Relaxed surfaces of AlFeO3 (R-3)

Miller indices refer to the conventional cell with roughly a = 4.9 Å, c = 13.4 Å. A slab's termination, or an adsorbate's site, needn't be the most stable one. Unless it was free, the lattice is the bulk crystal's, which may come from another functional.

A (0001) slab (4 Al, 4 Fe and 12 O atoms), relaxed in r2SCAN:
20
Lattice="4.9051 0 0 -2.4526 4.248 0 0 0 22.3797" pbc="T T F"
Fe 0 2.832 7.554
O 1.537 0.109 7.877
O 4.042 1.277 7.877
O 1.778 2.862 7.877
Al 2.453 1.416 8.786
Al 0 0 8.989
O 3.259 0.121 9.988
O 0.928 1.365 9.988
O 3.171 2.762 9.988
Fe 0 2.832 10.854
Fe 2.453 1.416 11.526
O -0.719 1.486 12.392
O 1.525 2.883 12.392
O -0.806 4.127 12.392
Al 0 0 13.391
Al 0 2.832 13.594
O 0.674 1.386 14.503
O -1.59 2.971 14.503
O 0.915 4.139 14.503
Fe 2.453 1.416 14.825

A (0001) slab with OH added as an adsorbate (4 Al, 4 Fe, 1 H and 13 O atoms, net moment 1 μB), relaxed in r2SCAN with the first 11 atoms held:
22
Lattice="4.9051 0 0 -2.4526 4.248 0 0 0 22.3797" pbc="T T F"
Fe 0 2.832 6.304
O 1.537 0.109 6.627
O 4.042 1.277 6.627
O 1.778 2.862 6.627
Al 2.453 1.416 7.536
Al 0 0 7.739
O 3.259 0.121 8.738
O 0.928 1.365 8.738
O 3.171 2.762 8.738
Fe 0 2.832 9.604
Fe 2.453 1.416 10.276
O -0.702 1.476 11.138
O 1.508 2.903 11.114
O -0.82 4.103 11.111
Al 2.456 4.239 12.084
Al -0.009 2.826 12.321
O 0.825 1.388 13.196
O -1.65 2.93 13.206
O 0.858 4.185 13.225
Fe 2.495 1.412 13.857
O 3.174 1.424 15.485
H 3.634 0.598 15.687
